Relaxed point defects in MoSc3O6 (Ia-3)

Each is one defect in a periodic cell, named by the atoms that it adds and removes. Nearby atoms may have rearranged, and its site needn't be the most stable one. Unless it was free, the lattice is the bulk crystal's, which may come from another functional.

One Mo vacancy (Mo7O48Sc24), relaxed in r2SCAN+U:
79
Lattice="0 0 -9.8662 0 9.8662 0 9.8662 0 0" pbc="T T T"
Sc 2.448 4.578 -9.836
Sc 4.876 2.481 -9.513
Sc 9.858 7.434 -9.538
O 3.643 1.034 -8.989
O 0.877 3.668 -8.857
O 6.567 3.745 -8.752
O 1.59 6.21 -8.783
O 8.367 8.702 -8.83
O 8.798 1.531 -8.682
O 6.017 6.423 -8.72
O 3.792 8.23 -8.68
O 3.896 4.054 -8.604
O 8.722 6.035 -8.373
O 1.184 8.823 -8.36
O 6.185 1.108 -8.276
Sc 9.529 0.014 -7.379
Sc 4.552 0.054 -7.417
Mo 7.386 2.478 -7.413
Sc 0.352 4.901 -7.409
Sc 5.242 4.941 -7.447
Mo 2.452 7.411 -7.414
Mo 7.386 7.411 -7.413
O 8.587 3.848 -6.55
O 3.721 5.999 -6.467
O 6.05 8.787 -6.453
O 1.009 0.902 -6.223
O 8.205 1.211 -6.074
O 5.974 3.424 -6.145
O 1.114 6.592 -6.146
O 8.754 8.399 -6.107
O 4.029 1.287 -5.969
O 6.404 6.12 -5.997
O 3.316 8.612 -6.043
O 1.262 3.922 -5.838
Sc 0.03 2.474 -5.313
Sc 4.913 7.388 -5.289
Sc 2.457 0.378 -4.99
Sc 7.363 4.602 -4.953
Sc 2.418 5.268 -4.949
Sc 7.32 9.533 -4.948
Sc 4.916 2.444 -4.623
Sc 9.853 7.476 -4.602
O 3.399 3.746 -3.892
O 8.355 6.132 -3.914
O 1.493 8.747 -3.856
O 6.398 1.172 -3.849
O 8.762 3.438 -3.816
O 3.869 6.429 -3.771
O 5.952 8.38 -3.759
O 1.083 1.615 -3.681
O 6.095 3.894 -3.462
O 1.146 6.042 -3.468
O 8.665 8.845 -3.45
O 3.719 1.139 -3.299
Sc 0.328 0.018 -2.457
Mo 2.453 2.478 -2.48
Mo 7.386 2.478 -2.48
Sc 4.577 4.938 -2.503
Sc 9.508 4.943 -2.545
Mo 2.453 7.411 -2.48
Mo 7.386 7.411 -2.48
Sc 5.263 0.012 -2.414
O 1.186 3.817 -1.661
O 8.676 1.061 -1.498
O 6.106 5.977 -1.511
O 3.759 8.78 -1.492
O 3.823 3.341 -1.279
O 8.82 6.442 -1.201
O 1.036 8.393 -1.19
O 1.506 1.209 -1.068
O 6.009 1.518 -1.144
O 8.374 3.784 -1.111
O 3.412 6.075 -1.104
O 6.416 8.69 -1.046
Sc 4.918 7.346 -0.357
Sc 9.855 2.512 -0.336
Sc 7.409 0.353 -0.007
Sc 7.451 5.288 -0.013
Sc 2.487 9.555 -0.011
